Relaxed structures: P6222 NbSi2(0001) on Fd-3m Ge(100)

5 cells of NbSi2(0001) on 6 of Ge(100), with [1-100] along [011]; the film is strained by +0.3% and −3.4% in the plane and +0.8% along its normal. The learned potential PET-MAD placed the film on the substrate, for up to three pairs of terminations. DFT then relaxed up to 6 Å on each side of the interface, with the rest of the substrate held and the rest of the film rigid, and the same atoms of each slab alone.

The interface (96 Ge, 12 H, 30 Nb and 60 Si atoms), relaxed in r2SCAN+rVV10:
198
Lattice="-8.0016 0 0 -4.0008 -12.0024 0 0 0 50.4" pbc="T T F"
H -10.808 -9.987 7.594
H -9.19 -9.995 7.599
H -6.807 -9.987 7.594
H -5.189 -9.995 7.599
H -9.19 -5.994 7.599
H -6.807 -5.986 7.594
H -5.189 -5.994 7.599
H -2.807 -5.986 7.594
H -6.807 -1.985 7.594
H -5.189 -1.994 7.599
H -2.807 -1.985 7.594
H -1.188 -1.994 7.599
Ge -7.996 -9.993 8.539
Ge -3.996 -9.993 8.539
Ge -7.996 -5.992 8.539
Ge -3.996 -5.992 8.539
Ge -7.996 -1.992 8.539
Ge -3.996 -1.992 8.539
Ge -7.998 -11.994 9.916
Ge -3.997 -11.994 9.916
Ge -7.998 -7.993 9.916
Ge -3.997 -7.993 9.916
Ge -7.998 -3.992 9.916
Ge -3.997 -3.992 9.916
Ge -9.999 -11.998 11.325
Ge -5.998 -11.998 11.325
Ge -9.999 -7.997 11.325
Ge -5.998 -7.997 11.325
Ge -5.998 -3.996 11.325
Ge -1.997 -3.996 11.325
Ge -10.001 -9.998 12.746
Ge -6 -9.998 12.746
Ge -6 -5.997 12.746
Ge -2 -5.997 12.746
Ge -6 -1.996 12.746
Ge -2 -1.996 12.746
Ge -8.002 -10.002 14.163
Ge -4.001 -10.002 14.163
Ge -8.002 -6.001 14.163
Ge -4.001 -6.001 14.163
Ge -8.002 -2 14.163
Ge -4.001 -2 14.163
Ge -8.002 -8.002 15.577
Ge -4.001 -8.002 15.577
Ge -8.002 -4.001 15.577
Ge -4.001 -4.001 15.577
Ge -4.001 0 15.577
Ge 0 0 15.577
Ge -10.002 -8.002 16.992
Ge -6.001 -8.002 16.992
Ge -6.001 -4.001 16.992
Ge -2 -4.001 16.992
Ge -6.001 0 16.992
Ge -2 0 16.992
Ge -10.002 -10.002 18.406
Ge -6.001 -10.002 18.406
Ge -6.001 -6.001 18.406
Ge -2 -6.001 18.406
Ge -6.001 -2 18.406
Ge -2 -2 18.406
Ge -8.002 -10.002 19.821
Ge -4.001 -10.002 19.821
Ge -8.002 -6.001 19.821
Ge -4.001 -6.001 19.821
Ge -8.002 -2 19.821
Ge -4.001 -2 19.821
Ge -8.002 -8.002 21.235
Ge -4.001 -8.002 21.235
Ge -8.002 -4.001 21.235
Ge -4.001 -4.001 21.235
Ge -4.001 0 21.235
Ge 0 0 21.235
Ge -10.002 -8.002 22.65
Ge -6.001 -8.002 22.65
Ge -6.001 -4.001 22.65
Ge -2 -4.001 22.65
Ge -6.001 0 22.65
Ge -2 0 22.65
Ge -10.002 -10.002 24.064
Ge -6.001 -10.002 24.064
Ge -6.001 -6.001 24.064
Ge -2 -6.001 24.064
Ge -6.001 -2 24.064
Ge -2 -2 24.064
Ge -8.003 -9.977 25.496
Ge -4.001 -9.996 25.505
Ge -8.003 -5.97 25.453
Ge -4 -6.024 25.453
Ge -8.002 -1.996 25.507
Ge -3.999 -2.015 25.499
Ge -8.003 -11.994 26.91
Ge -4.002 -11.996 26.937
Ge -4.01 -7.977 26.921
Ge -8.01 -7.923 26.885
Ge -3.994 -4.071 26.885
Ge -7.995 -4.016 26.921
Ge -10.004 -7.94 28.32
Ge -6.02 -7.933 28.317
Ge -5.986 -4.048 28.317
Ge -2 -4.044 28.323
Ge -10.008 -11.991 28.364
Ge -5.998 -11.991 28.366
Ge -9.61 -9.949 29.662
Ge -6.389 -9.941 29.661
Ge -5.611 -2.038 29.651
Ge -2.408 -2.031 29.652
Ge -5.994 -5.985 29.959
Ge -2.025 -5.989 29.951
Si -10.729 -9.532 31.747
Si -5.291 -9.514 31.746
Si -6.728 -2.415 31.733
Si -1.279 -2.395 31.738
Nb -8.008 -9.654 31.807
Si -9.292 -7.401 31.822
Si -6.702 -7.417 31.824
Nb -4.013 -7.109 31.756
Nb -8.001 -4.828 31.757
Si -5.315 -4.524 31.827
Si -2.717 -4.541 31.826
Nb -4.004 -2.292 31.804
Si -9.352 -11.955 31.891
Nb -4.007 -11.97 31.883
Si -2.658 -0.002 31.891
Si -5.36 -11.895 34.044
Si -6.647 -9.646 34.016
Nb -4.004 -9.579 34.031
Si -9.352 -9.51 34.014
Si -2.672 -7.211 33.972
Si -5.361 -7.081 33.978
Si -6.652 -4.852 33.977
Si -9.341 -4.722 33.973
Nb -8.009 -2.353 34.026
Si -2.662 -2.425 34.014
Si -5.365 -2.29 34.014
Si -6.655 -0.036 34.044
Nb -8.007 -11.966 34.126
Nb -8.008 -7.16 34.063
Nb -4.006 -4.774 34.065
Nb -10.004 -10.761 36.233
Si -4.725 -10.763 36.232
Si -8.732 -8.375 36.234
Nb -6.001 -8.366 36.232
Si -3.279 -8.355 36.219
Si -7.279 -5.963 36.231
Si -4.734 -5.971 36.231
Nb -2.005 -5.966 36.208
Si -8.733 -3.577 36.218
Nb -6.012 -3.567 36.231
Si -3.28 -3.559 36.235
Si -7.288 -1.171 36.232
Si -4.742 -1.187 36.249
Nb -2.01 -1.173 36.234
Si -7.272 -10.747 36.251
Nb -4.007 -11.968 38.426
Si -6.649 -11.915 38.441
Nb -8.007 -9.567 38.426
Si -5.363 -9.622 38.436
Si -10.65 -9.515 38.441
Si -9.364 -7.221 38.436
Nb -4.007 -7.167 38.426
Si -6.649 -7.114 38.441
Nb -8.007 -4.766 38.426
Si -5.363 -4.821 38.436
Si -2.648 -4.714 38.441
Nb -4.007 -2.366 38.426
Si -1.362 -2.42 38.436
Si -6.649 -2.314 38.441
Si -5.363 -0.02 38.436
Nb -8.007 -11.967 40.637
Si -5.364 -11.91 40.633
Si -6.648 -9.624 40.634
Nb -4.006 -9.567 40.637
Si -9.364 -9.509 40.633
Nb -8.007 -7.166 40.637
Si -2.647 -7.224 40.634
Si -5.364 -7.109 40.633
Si -6.648 -4.823 40.634
Nb -4.006 -4.766 40.637
Si -9.364 -4.708 40.633
Nb -8.007 -2.365 40.637
Si -2.647 -2.423 40.634
Si -5.364 -2.308 40.633
Si -6.648 -0.022 40.634
Nb -10.002 -10.766 42.774
Si -4.708 -10.827 42.839
Si -7.297 -10.708 42.843
Si -8.709 -8.427 42.839
Nb -6.001 -8.366 42.774
Si -3.296 -8.307 42.843
Si -4.708 -6.026 42.839
Nb -2 -5.966 42.774
Si -7.297 -5.907 42.843
Si -8.709 -3.626 42.839
Nb -6.001 -3.565 42.774
Si -3.296 -3.506 42.843
Si -4.708 -1.225 42.839
Nb -2 -1.165 42.774
Si -7.297 -1.106 42.843

The strained slab of P6222 NbSi2(0001) alone (30 Nb and 60 Si atoms), relaxed in r2SCAN+rVV10:
90
Lattice="-8.0016 0 0 -4.0008 -12.0024 0 0 0 25.6" pbc="T T F"
Si -10.741 -9.56 7.249
Si -5.279 -9.545 7.249
Nb -4.009 -11.971 7.296
Si -9.285 -11.922 7.263
Si -6.735 -11.938 7.262
Nb -8.009 -9.551 7.315
Si -9.286 -7.164 7.262
Si -6.735 -7.179 7.263
Nb -4.008 -7.133 7.296
Nb -8.01 -4.779 7.308
Si -5.28 -4.712 7.255
Si -2.737 -4.724 7.253
Si -6.738 -2.39 7.255
Si -1.281 -2.377 7.253
Nb -4.009 -2.321 7.307
Nb -8.01 -11.95 9.541
Si -5.355 -11.887 9.463
Si -6.657 -9.621 9.47
Nb -4.009 -9.553 9.534
Si -9.362 -9.483 9.469
Nb -8.01 -7.154 9.541
Si -2.663 -7.218 9.463
Si -5.356 -7.083 9.463
Si -6.659 -4.823 9.467
Si -9.36 -4.685 9.467
Nb -4.009 -4.748 9.536
Nb -8.01 -2.354 9.536
Si -2.66 -2.417 9.467
Si -5.36 -2.28 9.467
Si -6.663 -0.02 9.463
Nb -10.011 -10.753 11.69
Si -4.734 -10.766 11.698
Si -7.283 -10.739 11.702
Si -8.737 -8.367 11.7
Nb -6.009 -8.351 11.69
Si -3.284 -8.34 11.699
Si -4.734 -5.964 11.699
Nb -2.009 -5.952 11.69
Si -7.283 -5.939 11.701
Si -8.736 -3.565 11.699
Nb -6.01 -3.551 11.689
Si -3.283 -3.538 11.7
Si -4.735 -1.164 11.7
Nb -2.009 -1.15 11.69
Si -7.285 -1.139 11.7
Nb -4.01 -11.953 13.89
Si -6.652 -11.9 13.904
Nb -8.011 -9.552 13.89
Si -5.366 -9.607 13.9
Si -10.653 -9.5 13.904
Si -9.367 -7.206 13.9
Nb -4.01 -7.152 13.89
Si -6.652 -7.099 13.904
Nb -8.011 -4.751 13.89
Si -5.366 -4.806 13.9
Si -2.651 -4.699 13.904
Nb -4.01 -2.351 13.89
Si -1.365 -2.405 13.9
Si -6.652 -2.298 13.904
Si -5.366 -0.005 13.9
Nb -8.01 -11.952 16.101
Si -5.367 -11.895 16.097
Si -6.651 -9.609 16.098
Nb -4.01 -9.552 16.101
Si -9.368 -9.494 16.097
Nb -8.01 -7.151 16.101
Si -2.65 -7.209 16.098
Si -5.367 -7.094 16.097
Si -6.651 -4.808 16.098
Nb -4.01 -4.751 16.101
Si -9.368 -4.693 16.097
Nb -8.01 -2.35 16.101
Si -2.65 -2.408 16.098
Si -5.367 -2.293 16.097
Si -6.651 -0.007 16.098
Nb -10.005 -10.751 18.238
Nb -6.004 -8.351 18.238
Nb -2.003 -5.95 18.238
Nb -6.004 -3.55 18.238
Nb -2.003 -1.149 18.238
Si -4.711 -10.812 18.303
Si -7.3 -10.693 18.307
Si -8.712 -8.412 18.303
Si -3.299 -8.292 18.307
Si -4.711 -6.011 18.303
Si -7.3 -5.892 18.307
Si -8.712 -3.61 18.303
Si -3.299 -3.491 18.307
Si -4.711 -1.21 18.303
Si -7.3 -1.091 18.307
